Relaxed structures: Si0.4375Ge0.5625/Si0.90625Ge0.09375 on Si0.5Ge0.5(001)

Each layer is strained to the substrate's lattice, and an alloy is one quasirandom cell.

A superlattice of the two layers (Ge30Si66), relaxed in r2SCAN:
96
Lattice="7.8362 0 0 0 7.8362 0 0 0 32.7869" pbc="T T T"
Ge 3.921 3.925 0.684
Ge 7.833 3.92 0.667
Ge 3.945 7.829 0.689
Si 7.811 7.832 0.685
Ge 1.948 3.939 2.115
Ge 5.887 3.938 2.118
Ge 1.929 7.815 2.08
Si 5.905 7.816 2.072
Ge 1.951 1.948 3.525
Ge 5.886 1.915 3.496
Si 1.928 5.888 3.491
Si 5.91 5.918 3.462
Ge 3.926 5.892 4.82
Si 7.829 5.913 4.839
Si 3.927 1.944 4.876
Si 7.828 1.925 4.901
Ge 3.95 3.903 6.245
Ge 7.806 3.934 6.214
Si 7.835 7.821 6.244
Ge 3.918 0.015 6.277
Ge 1.946 3.939 7.646
Si 5.892 3.939 7.642
Si 1.925 7.813 7.618
Si 5.911 7.813 7.616
Ge 1.918 1.917 9.029
Ge 5.917 1.949 8.997
Si 1.949 5.915 8.997
Si 5.888 5.885 8.968
Ge 3.926 5.894 10.347
Ge 3.927 1.944 10.411
Si 7.826 1.924 10.439
Ge 7.828 5.912 10.381
Si 7.805 0.012 11.81
Ge 0 3.903 11.777
Ge 3.918 3.938 11.797
Ge 3.951 7.817 11.839
Ge 1.95 3.943 13.225
Ge 5.886 3.944 13.221
Ge 1.923 7.812 13.203
Si 5.913 7.812 13.213
Ge 5.882 1.931 14.611
Ge 1.956 1.954 14.637
Si 1.924 5.884 14.613
Si 5.914 5.904 14.592
Si 3.926 1.951 16.002
Si 7.83 1.957 16.01
Ge 3.924 5.888 15.952
Si 7.832 5.881 15.973
Si 3.922 0.016 17.344
Si 3.925 3.904 17.328
Si 7.83 3.924 17.324
Si 7.833 7.832 17.328
Si 1.957 0.001 18.66
Si 1.96 3.918 18.657
Si 5.877 3.92 18.672
Si 5.88 7.835 18.677
Si 1.958 1.956 19.997
Si 5.878 1.96 20.011
Si 1.961 5.88 19.991
Si 5.876 5.876 20.015
Si 0.006 1.956 21.339
Si 3.913 1.956 21.344
Si 0.012 5.88 21.337
Si 3.907 5.88 21.341
Si 0.006 0 22.682
Si 0.031 3.917 22.661
Si 3.888 3.921 22.669
Si 3.912 7.832 22.69
Si 1.955 0.003 24.035
Si 1.955 3.915 24.033
Ge 5.882 3.941 24.01
Si 5.881 7.815 24.014
Ge 5.877 1.934 25.408
Si 1.958 1.959 25.384
Si 1.934 5.877 25.362
Si 5.902 5.901 25.384
Si 0.006 5.882 26.733
Ge 3.912 5.879 26.734
Si 0.031 1.956 26.754
Si 3.886 1.958 26.757
Si 3.907 0.022 28.103
Si 0.007 3.92 28.078
Si 3.911 3.897 28.107
Si 0.011 7.835 28.083
Si 1.956 0 29.436
Si 5.879 0.006 29.414
Si 1.95 3.918 29.442
Si 5.885 3.912 29.421
Si 5.88 5.881 30.748
Si 1.952 1.952 30.779
Si 5.883 1.956 30.765
Si 1.955 5.884 30.773
Si 7.83 1.93 32.113
Si 3.922 1.957 32.097
Si 3.924 5.879 32.083
Si 7.828 5.905 32.101
